Relaxed structures from a DFT study of interstitial H at the antiphase boundary on (110) in SiC (F-43m)

They can include metastable forms and reference structures, such as a clean host or a free molecule. Learned potentials proposed many of the starting structures, and made any amorphous part.

A guest at one site (C176HSi176, charge +1), relaxed in r2SCAN:
353
Lattice="6.1609 -8.7129 0 6.1609 8.7129 0 0 0 34.0665" pbc="T T T"
Si 4.62 -6.323 0.68
Si 7.701 -6.323 0.682
C 6.161 -5.234 0.683
Si 1.54 -1.967 0.679
Si 4.62 -1.967 0.68
Si 7.701 -1.966 0.681
Si 10.781 -1.967 0.681
C 3.08 -0.878 0.681
C 6.16 -0.878 0.682
C 9.241 -0.878 0.682
Si 4.62 2.39 0.68
Si 7.701 2.39 0.679
C 3.08 3.479 0.683
C 6.161 3.479 0.681
C 9.241 3.479 0.681
C 6.161 7.835 0.682
Si 6.161 -8.5 2.23
Si 3.08 -4.144 2.229
Si 6.16 -4.143 2.23
Si 9.241 -4.143 2.23
C 4.62 -3.056 2.208
C 7.701 -3.056 2.209
Si 3.08 0.213 2.229
Si 6.161 0.213 2.229
Si 9.241 0.213 2.23
C 1.54 1.3 2.21
C 4.62 1.3 2.209
C 7.701 1.3 2.208
C 10.781 1.3 2.209
Si 6.161 4.569 2.229
C 4.62 5.657 2.209
C 7.701 5.656 2.208
Si 4.62 -6.324 3.744
Si 7.701 -6.324 3.745
Si 1.54 -1.968 3.744
Si 4.62 -1.968 3.744
Si 7.701 -1.968 3.745
Si 10.781 -1.968 3.744
Si 4.62 2.388 3.744
Si 7.701 2.388 3.744
C 6.16 -5.238 3.777
C 3.08 -0.882 3.777
C 6.16 -0.882 3.777
C 9.241 -0.882 3.777
C 3.08 3.475 3.778
C 6.16 3.475 3.777
C 9.241 3.475 3.777
C 6.16 7.831 3.777
Si 6.16 -8.499 5.331
Si 3.08 -4.142 5.33
Si 6.16 -4.142 5.331
Si 9.241 -4.142 5.331
C 4.62 -3.061 5.254
C 7.701 -3.061 5.254
Si 3.08 0.214 5.33
Si 6.16 0.214 5.331
Si 9.241 0.214 5.331
C 1.54 1.295 5.254
C 4.62 1.295 5.254
C 7.701 1.295 5.254
C 10.781 1.295 5.254
Si 6.16 4.57 5.33
C 4.62 5.652 5.254
C 7.701 5.652 5.254
Si 4.62 -6.337 6.779
Si 7.701 -6.337 6.779
Si 1.54 -1.981 6.779
Si 4.62 -1.981 6.779
Si 7.701 -1.981 6.779
Si 10.781 -1.981 6.779
Si 4.62 2.376 6.779
Si 7.701 2.376 6.779
C 6.16 -5.244 6.909
C 3.08 -0.888 6.908
C 6.16 -0.888 6.909
C 9.241 -0.887 6.909
C 3.08 3.469 6.909
C 6.16 3.469 6.908
C 9.241 3.469 6.908
C 6.16 7.825 6.908
C 6.16 -4.558 8.394
C 3.08 -0.202 8.394
C 6.16 -0.202 8.394
C 9.241 -0.202 8.395
C 3.08 4.155 8.395
C 6.16 4.155 8.394
C 9.241 4.155 8.394
C 6.16 8.511 8.394
Si 4.62 -3.465 8.524
Si 7.701 -3.465 8.524
Si 1.54 0.891 8.524
Si 4.62 0.891 8.524
Si 7.701 0.892 8.524
Si 10.781 0.891 8.524
Si 4.62 5.248 8.524
Si 7.701 5.248 8.523
Si 6.16 -5.66 9.972
C 4.62 -2.384 10.048
C 7.7 -2.384 10.049
Si 3.08 -1.303 9.972
Si 6.16 -1.303 9.972
Si 9.241 -1.303 9.972
C 1.54 1.972 10.048
C 4.62 1.972 10.049
C 7.7 1.972 10.049
C 10.781 1.972 10.049
Si 3.08 3.053 9.972
Si 6.16 3.053 9.972
Si 9.241 3.053 9.972
C 4.62 6.328 10.049
C 7.7 6.328 10.048
Si 6.16 7.41 9.972
C 6.16 -4.564 11.526
C 3.08 -0.208 11.525
C 6.16 -0.208 11.526
C 9.241 -0.208 11.526
C 3.08 4.149 11.526
C 6.16 4.149 11.526
C 9.241 4.149 11.525
C 6.16 8.505 11.525
Si 4.62 -3.478 11.558
Si 7.7 -3.478 11.559
Si 1.54 0.879 11.558
Si 4.62 0.879 11.559
Si 7.7 0.879 11.559
Si 10.781 0.879 11.559
Si 4.62 5.235 11.559
Si 7.7 5.235 11.558
Si 6.16 -5.658 13.073
C 4.62 -2.389 13.094
C 7.7 -2.389 13.095
Si 3.08 -1.302 13.072
Si 6.16 -1.302 13.074
Si 9.241 -1.302 13.074
C 1.54 1.967 13.093
C 4.62 1.967 13.094
C 7.7 1.967 13.094
C 10.781 1.967 13.094
Si 3.08 3.054 13.074
Si 6.16 3.054 13.073
Si 9.241 3.054 13.073
C 4.62 6.323 13.094
C 7.7 6.323 13.093
Si 6.16 7.411 13.073
C 6.16 -4.568 14.621
Si 4.62 -3.479 14.622
Si 7.7 -3.479 14.624
C 3.08 -0.212 14.62
C 6.16 -0.211 14.621
C 9.241 -0.211 14.622
Si 1.54 0.877 14.621
Si 4.62 0.878 14.623
Si 7.7 0.878 14.623
Si 10.781 0.877 14.623
C 3.08 4.145 14.622
C 6.16 4.145 14.621
C 9.241 4.145 14.621
Si 4.62 5.234 14.623
Si 7.7 5.233 14.622
C 6.16 8.501 14.62
Si 6.16 -5.659 16.158
C 4.62 -2.392 16.164
C 7.7 -2.391 16.166
Si 3.08 -1.304 16.156
Si 6.16 -1.303 16.159
Si 9.24 -1.303 16.16
C 1.54 1.965 16.162
C 4.62 1.965 16.165
C 7.7 1.965 16.165
C 10.781 1.965 16.165
Si 3.08 3.054 16.159
Si 6.16 3.053 16.159
Si 9.241 3.053 16.158
C 4.62 6.322 16.165
C 7.7 6.321 16.163
Si 6.16 7.409 16.157
C 6.161 -4.57 17.708
Si 4.62 -3.481 17.693
Si 7.7 -3.479 17.697
C 3.08 -0.214 17.705
C 6.16 -0.213 17.709
C 9.24 -0.213 17.71
Si 1.54 0.874 17.687
Si 4.62 0.876 17.695
Si 7.7 0.876 17.696
Si 10.78 0.876 17.694
C 3.079 4.144 17.71
C 6.16 4.143 17.708
C 9.241 4.143 17.707
Si 4.62 5.232 17.695
Si 7.7 5.231 17.692
C 6.16 8.499 17.706
Si 6.16 -5.662 19.242
C 4.622 -2.396 19.234
C 7.7 -2.393 19.239
Si 3.082 -1.31 19.237
Si 6.161 -1.305 19.247
Si 9.239 -1.304 19.247
C 1.541 1.965 19.225
C 4.619 1.964 19.235
C 7.7 1.964 19.236
C 10.782 1.964 19.235
Si 3.082 3.053 19.246
Si 6.16 3.051 19.245
Si 9.24 3.051 19.244
C 4.617 6.318 19.237
C 7.7 6.318 19.233
Si 6.158 7.402 19.238
Si 1.539 0.868 20.727
C 6.166 -4.575 20.805
Si 4.626 -3.49 20.756
Si 7.7 -3.479 20.767
C 3.081 -0.216 20.797
C 6.16 -0.211 20.806
C 9.24 -0.21 20.806
Si 4.623 0.876 20.761
Si 7.7 0.878 20.765
Si 10.777 0.877 20.761
C 3.076 4.142 20.814
C 6.158 4.143 20.804
C 9.242 4.143 20.803
Si 4.618 5.229 20.764
Si 7.699 5.225 20.756
C 6.158 8.499 20.799
C 4.635 -2.405 22.274
C 7.701 -2.386 22.286
Si 3.1 -1.346 22.32
C 1.536 1.957 22.265
C 4.62 1.967 22.283
C 7.699 1.969 22.284
C 10.779 1.968 22.282
C 4.613 6.321 22.286
C 7.699 6.316 22.276
Si 6.15 7.384 22.329
Si 6.151 -5.664 22.352
Si 6.163 -1.302 22.354
Si 9.237 -1.301 22.355
Si 3.087 3.048 22.362
Si 6.162 3.052 22.354
Si 9.237 3.053 22.353
Si 1.547 0.707 23.589
Si 4.619 -3.468 23.807
Si 7.7 -3.456 23.811
Si 4.617 0.891 23.802
Si 7.7 0.894 23.81
Si 10.77 0.899 23.806
Si 4.621 5.247 23.815
Si 7.699 5.243 23.807
C 6.166 -4.561 23.939
C 3.098 -0.249 23.905
C 6.156 -0.2 23.944
C 9.242 -0.203 23.942
C 6.158 4.152 23.939
C 9.241 4.153 23.939
C 6.154 8.511 23.948
C 3.073 4.154 23.954
H 1.916 1.633 24.685
C 6.155 -5.244 25.421
C 3.073 -0.887 25.416
C 6.158 -0.885 25.43
C 9.241 -0.885 25.431
C 6.156 3.467 25.426
C 9.242 3.471 25.427
C 6.166 7.828 25.431
C 3.098 3.516 25.465
Si 4.609 -6.344 25.563
Si 1.539 -1.989 25.559
Si 4.621 -1.98 25.554
Si 7.699 -1.976 25.562
Si 10.78 -1.978 25.562
Si 4.617 2.376 25.568
Si 7.7 2.373 25.56
Si 7.708 -6.153 25.78
Si 6.151 -8.494 27.017
Si 3.077 -4.144 27.014
Si 6.15 -4.117 27.04
Si 9.261 -4.099 27.049
Si 3.087 0.219 27.008
Si 6.162 0.215 27.016
Si 9.237 0.215 27.017
Si 6.163 4.57 27.016
C 4.613 -3.053 27.083
C 7.699 -3.048 27.093
C 1.536 1.31 27.104
C 4.62 1.3 27.087
C 7.699 1.298 27.085
C 10.779 1.3 27.087
C 4.635 5.672 27.095
C 7.701 5.653 27.083
Si 4.616 -6.322 28.608
Si 7.701 -6.313 28.642
C 6.159 -5.232 28.57
Si 1.54 -1.967 28.602
Si 4.618 -1.961 28.605
Si 7.699 -1.957 28.613
Si 10.787 -1.955 28.613
C 3.076 -0.875 28.555
C 6.158 -0.876 28.566
C 9.242 -0.876 28.567
Si 4.623 2.391 28.608
Si 7.7 2.389 28.604
C 3.082 3.484 28.572
C 6.16 3.478 28.563
C 9.24 3.477 28.563
C 6.166 7.842 28.564
Si 6.16 -8.497 30.127
Si 3.079 -4.142 30.122
Si 6.159 -4.135 30.131
Si 9.243 -4.135 30.133
C 4.618 -3.051 30.132
C 7.7 -3.051 30.137
Si 3.082 0.214 30.123
Si 6.16 0.216 30.125
Si 9.24 0.216 30.126
C 1.541 1.302 30.145
C 4.619 1.304 30.134
C 7.7 1.303 30.133
C 10.782 1.304 30.134
Si 6.161 4.572 30.123
C 4.623 5.663 30.135
C 7.701 5.66 30.131
Si 4.62 -6.321 31.675
Si 7.701 -6.319 31.682
C 6.16 -5.232 31.663
Si 1.54 -1.966 31.672
Si 4.62 -1.965 31.674
Si 7.701 -1.964 31.677
Si 10.782 -1.964 31.676
C 3.08 -0.877 31.659
C 6.16 -0.876 31.661
C 9.241 -0.876 31.662
Si 4.621 2.391 31.675
Si 7.7 2.391 31.673
C 3.081 3.482 31.664
C 6.16 3.48 31.66
C 9.241 3.48 31.66
C 6.161 7.837 31.661
Si 6.16 -8.499 33.211
Si 3.08 -4.143 33.21
Si 6.16 -4.142 33.213
Si 9.241 -4.141 33.214
C 4.62 -3.054 33.204
C 7.701 -3.054 33.206
Si 3.08 0.214 33.21
Si 6.16 0.214 33.211
Si 9.241 0.214 33.211
C 1.54 1.302 33.207
C 4.62 1.302 33.204
C 7.701 1.302 33.204
C 10.781 1.302 33.205
Si 6.161 4.57 33.21
C 4.621 5.659 33.206
C 7.701 5.658 33.203

A guest at one site (C176HSi176, charge +1), relaxed in r2SCAN:
353
Lattice="6.1609 -8.7129 0 6.1609 8.7129 0 0 0 34.0665" pbc="T T T"
Si 4.621 -6.322 0.678
Si 7.701 -6.322 0.68
C 6.161 -5.233 0.682
Si 1.54 -1.966 0.678
Si 4.621 -1.966 0.678
Si 7.701 -1.965 0.68
Si 10.782 -1.965 0.68
C 3.08 -0.877 0.682
C 6.161 -0.877 0.683
C 9.241 -0.876 0.683
Si 4.62 2.391 0.68
Si 7.701 2.391 0.678
C 3.08 3.479 0.686
C 6.161 3.48 0.682
C 9.241 3.48 0.681
C 6.161 7.836 0.683
Si 6.161 -8.499 2.227
Si 3.08 -4.143 2.227
Si 6.161 -4.143 2.227
Si 9.241 -4.143 2.23
C 4.621 -3.056 2.208
C 7.701 -3.056 2.209
Si 3.08 0.213 2.227
Si 6.161 0.214 2.227
Si 9.241 0.214 2.227
C 1.54 1.3 2.209
C 4.621 1.3 2.209
C 7.701 1.301 2.208
C 10.782 1.301 2.208
Si 6.161 4.57 2.227
C 4.621 5.657 2.209
C 7.701 5.657 2.208
Si 4.621 -6.324 3.741
Si 7.701 -6.324 3.742
Si 1.54 -1.968 3.741
Si 4.621 -1.968 3.741
Si 7.701 -1.967 3.742
Si 10.782 -1.967 3.742
Si 4.621 2.389 3.742
Si 7.701 2.389 3.741
C 6.161 -5.238 3.776
C 3.08 -0.882 3.775
C 6.161 -0.882 3.776
C 9.241 -0.881 3.776
C 3.08 3.475 3.777
C 6.161 3.475 3.776
C 9.241 3.475 3.775
C 6.161 7.831 3.776
Si 6.161 -8.499 5.327
Si 3.08 -4.142 5.326
Si 6.161 -4.142 5.327
Si 9.241 -4.142 5.327
C 4.621 -3.062 5.251
C 7.701 -3.061 5.252
Si 3.08 0.214 5.326
Si 6.161 0.214 5.327
Si 9.241 0.214 5.327
C 1.54 1.295 5.252
C 4.621 1.295 5.252
C 7.701 1.295 5.252
C 10.782 1.295 5.252
Si 6.161 4.57 5.327
C 4.621 5.651 5.252
C 7.701 5.651 5.251
Si 4.621 -6.337 6.774
Si 7.701 -6.337 6.774
Si 1.54 -1.981 6.774
Si 4.621 -1.981 6.774
Si 7.701 -1.981 6.775
Si 10.782 -1.981 6.775
Si 4.621 2.376 6.774
Si 7.701 2.376 6.774
C 6.161 -5.245 6.905
C 3.08 -0.888 6.905
C 6.161 -0.888 6.905
C 9.241 -0.888 6.905
C 3.08 3.468 6.905
C 6.161 3.468 6.905
C 9.241 3.468 6.905
C 6.161 7.825 6.905
C 6.161 -4.559 8.39
C 3.081 -0.203 8.39
C 6.161 -0.202 8.39
C 9.241 -0.202 8.391
C 3.081 4.154 8.39
C 6.161 4.154 8.39
C 9.241 4.154 8.39
C 6.161 8.51 8.39
Si 4.621 -3.466 8.518
Si 7.701 -3.465 8.518
Si 1.54 0.891 8.517
Si 4.621 0.891 8.517
Si 7.701 0.891 8.518
Si 10.782 0.891 8.518
Si 4.621 5.247 8.518
Si 7.701 5.247 8.518
Si 6.161 -5.661 9.965
C 4.621 -2.385 10.043
C 7.701 -2.385 10.044
Si 3.081 -1.305 9.965
Si 6.161 -1.304 9.965
Si 9.241 -1.304 9.966
C 1.54 1.971 10.043
C 4.621 1.971 10.043
C 7.701 1.971 10.044
C 10.782 1.971 10.044
Si 3.081 3.052 9.964
Si 6.161 3.052 9.965
Si 9.241 3.052 9.966
C 4.621 6.328 10.044
C 7.701 6.328 10.043
Si 6.161 7.409 9.965
C 6.161 -4.565 11.52
C 3.081 -0.209 11.519
C 6.161 -0.209 11.519
C 9.241 -0.208 11.521
Si 1.54 0.877 11.549
Si 4.621 0.877 11.549
C 3.081 4.148 11.517
C 6.161 4.148 11.52
C 9.241 4.148 11.52
C 6.161 8.504 11.519
Si 4.621 -3.479 11.551
Si 7.701 -3.479 11.551
Si 7.701 0.878 11.552
Si 10.782 0.878 11.552
Si 4.621 5.234 11.551
Si 7.701 5.234 11.551
Si 6.161 -5.66 13.065
C 4.621 -2.391 13.087
C 7.701 -2.39 13.087
Si 3.081 -1.304 13.064
Si 6.161 -1.304 13.064
Si 9.241 -1.303 13.066
C 1.54 1.966 13.085
C 4.621 1.966 13.085
C 7.701 1.966 13.088
C 10.782 1.966 13.088
Si 3.081 3.052 13.06
Si 6.161 3.053 13.065
Si 9.241 3.053 13.066
C 4.621 6.323 13.087
C 7.701 6.322 13.087
Si 6.161 7.409 13.064
C 6.161 -4.569 14.613
Si 4.621 -3.481 14.614
Si 7.701 -3.48 14.613
C 3.081 -0.214 14.611
C 6.161 -0.213 14.613
C 9.241 -0.213 14.615
Si 1.54 0.874 14.609
Si 4.621 0.874 14.609
Si 7.701 0.876 14.616
Si 10.782 0.876 14.616
C 3.081 4.144 14.606
C 6.161 4.143 14.613
C 9.241 4.143 14.615
Si 4.621 5.233 14.613
Si 7.701 5.232 14.614
C 6.161 8.5 14.613
Si 6.16 -5.661 16.148
Si 3.081 -1.307 16.146
Si 6.162 -1.305 16.148
Si 3.081 3.048 16.132
Si 6.162 3.051 16.148
Si 6.16 7.407 16.148
C 4.621 -2.394 16.157
C 7.702 -2.392 16.156
Si 9.241 -1.303 16.152
C 1.54 1.962 16.151
C 4.621 1.962 16.151
C 7.701 1.964 16.159
C 10.782 1.964 16.159
Si 9.241 3.052 16.152
C 4.62 6.321 16.156
C 7.701 6.319 16.157
C 6.162 -4.572 17.7
Si 4.62 -3.483 17.686
Si 7.698 -3.48 17.683
C 3.081 -0.218 17.695
C 6.164 -0.217 17.699
C 9.241 -0.215 17.704
Si 1.537 0.867 17.673
Si 4.624 0.867 17.673
Si 7.703 0.876 17.689
Si 10.78 0.876 17.689
C 3.081 4.145 17.676
C 6.16 4.141 17.7
C 9.241 4.142 17.702
Si 4.624 5.233 17.683
Si 7.702 5.23 17.686
C 6.158 8.496 17.699
Si 6.156 -5.661 19.235
C 4.623 -2.396 19.227
C 7.705 -2.397 19.229
Si 3.081 -1.316 19.229
Si 6.165 -1.313 19.233
Si 9.241 -1.302 19.244
C 1.537 1.956 19.215
C 4.624 1.956 19.215
C 7.702 1.963 19.231
C 10.781 1.963 19.231
Si 3.08 3.035 19.171
Si 6.166 3.051 19.235
Si 9.241 3.054 19.243
C 4.617 6.316 19.229
C 7.699 6.317 19.227
Si 6.157 7.4 19.233
Si 1.521 0.833 20.719
Si 4.64 0.833 20.719
C 3.081 4.153 20.742
C 6.16 -4.567 20.797
Si 4.617 -3.477 20.761
Si 7.685 -3.474 20.759
C 3.081 -0.223 20.787
C 6.175 -0.226 20.794
C 9.241 -0.212 20.805
Si 7.706 0.879 20.763
Si 10.776 0.879 20.763
C 6.162 4.146 20.797
C 9.241 4.147 20.802
Si 4.637 5.239 20.759
Si 7.705 5.236 20.761
C 6.147 8.487 20.794
Si 3.081 2.84 21.982
C 1.523 1.942 22.244
C 4.638 1.942 22.244
Si 6.152 -5.653 22.345
C 4.622 -2.386 22.281
C 7.708 -2.395 22.288
C 7.7 1.971 22.281
C 10.783 1.971 22.281
Si 6.17 3.06 22.345
C 4.614 6.318 22.288
C 7.7 6.326 22.281
Si 3.081 -1.307 22.353
Si 6.16 -1.302 22.36
Si 9.241 -1.298 22.362
Si 9.241 3.057 22.357
Si 6.162 7.411 22.36
H 3.079 3.404 23.529
Si 4.619 -3.462 23.812
Si 7.654 -3.42 23.847
Si 1.553 0.901 23.818
Si 4.608 0.901 23.818
Si 7.702 0.901 23.815
Si 10.781 0.901 23.815
Si 4.668 5.293 23.847
Si 7.703 5.251 23.812
C 6.164 -4.568 23.938
C 3.081 -0.2 23.933
C 6.156 -0.187 23.942
C 9.242 -0.197 23.942
C 6.158 4.145 23.939
C 9.241 4.156 23.941
C 6.166 8.526 23.942
C 3.08 4.306 24.198
C 6.16 -5.238 25.432
C 3.08 -0.884 25.425
C 6.151 -0.864 25.438
C 9.241 -0.879 25.432
C 6.162 3.475 25.432
C 9.241 3.475 25.431
C 6.171 7.848 25.438
Si 4.619 -6.332 25.567
Si 7.701 -6.317 25.589
Si 1.538 -1.975 25.564
Si 4.623 -1.975 25.564
Si 7.689 -1.949 25.589
Si 10.793 -1.949 25.589
Si 4.621 2.396 25.589
Si 7.703 2.381 25.567
C 3.081 3.511 25.556
Si 6.164 -8.486 27.026
Si 3.081 -4.136 27.017
Si 6.159 -4.132 27.023
Si 3.08 0.218 27.019
Si 6.157 0.227 27.026
Si 9.241 0.224 27.024
Si 6.163 4.581 27.023
Si 9.241 -4.112 27.096
C 4.62 -3.052 27.086
C 7.696 -3.043 27.101
C 1.543 1.304 27.093
C 4.617 1.305 27.093
C 7.7 1.304 27.089
C 10.782 1.304 27.089
C 4.626 5.67 27.101
C 7.702 5.661 27.086
Si 4.62 -6.317 28.608
Si 7.702 -6.316 28.617
C 6.162 -5.231 28.566
Si 1.541 -1.962 28.607
Si 4.62 -1.962 28.607
Si 7.697 -1.954 28.619
Si 10.786 -1.954 28.619
C 3.08 -0.875 28.565
C 6.158 -0.871 28.57
C 9.241 -0.872 28.57
Si 4.62 2.397 28.617
Si 7.702 2.395 28.608
C 3.08 3.485 28.603
C 6.16 3.482 28.566
C 9.241 3.482 28.565
C 6.164 7.842 28.57
Si 6.162 -8.493 30.128
Si 3.08 -4.139 30.123
Si 6.161 -4.137 30.126
Si 9.241 -4.135 30.148
C 4.621 -3.051 30.134
C 7.7 -3.048 30.142
Si 3.08 0.217 30.125
Si 6.16 0.22 30.128
Si 9.241 0.221 30.127
C 1.541 1.305 30.139
C 4.62 1.305 30.139
C 7.701 1.307 30.136
C 10.782 1.307 30.136
Si 6.161 4.575 30.126
C 4.621 5.664 30.142
C 7.701 5.662 30.134
Si 4.621 -6.319 31.674
Si 7.701 -6.319 31.678
C 6.161 -5.231 31.663
Si 1.54 -1.964 31.674
Si 4.621 -1.964 31.674
Si 7.7 -1.961 31.679
Si 10.782 -1.961 31.679
C 3.08 -0.875 31.662
C 6.16 -0.874 31.664
C 9.241 -0.873 31.664
Si 4.62 2.394 31.678
Si 7.701 2.394 31.674
C 3.08 3.482 31.675
C 6.161 3.482 31.663
C 9.241 3.482 31.661
C 6.161 7.839 31.664
Si 6.161 -8.497 33.211
Si 3.08 -4.141 33.209
Si 6.161 -4.141 33.21
Si 9.241 -4.14 33.218
C 4.621 -3.053 33.205
C 7.701 -3.052 33.208
Si 3.08 0.215 33.21
Si 6.161 0.216 33.211
Si 9.241 0.216 33.211
C 1.54 1.303 33.207
C 4.621 1.303 33.207
C 7.701 1.304 33.205
C 10.782 1.304 33.205
Si 6.161 4.572 33.21
C 4.621 5.66 33.208
C 7.701 5.66 33.205
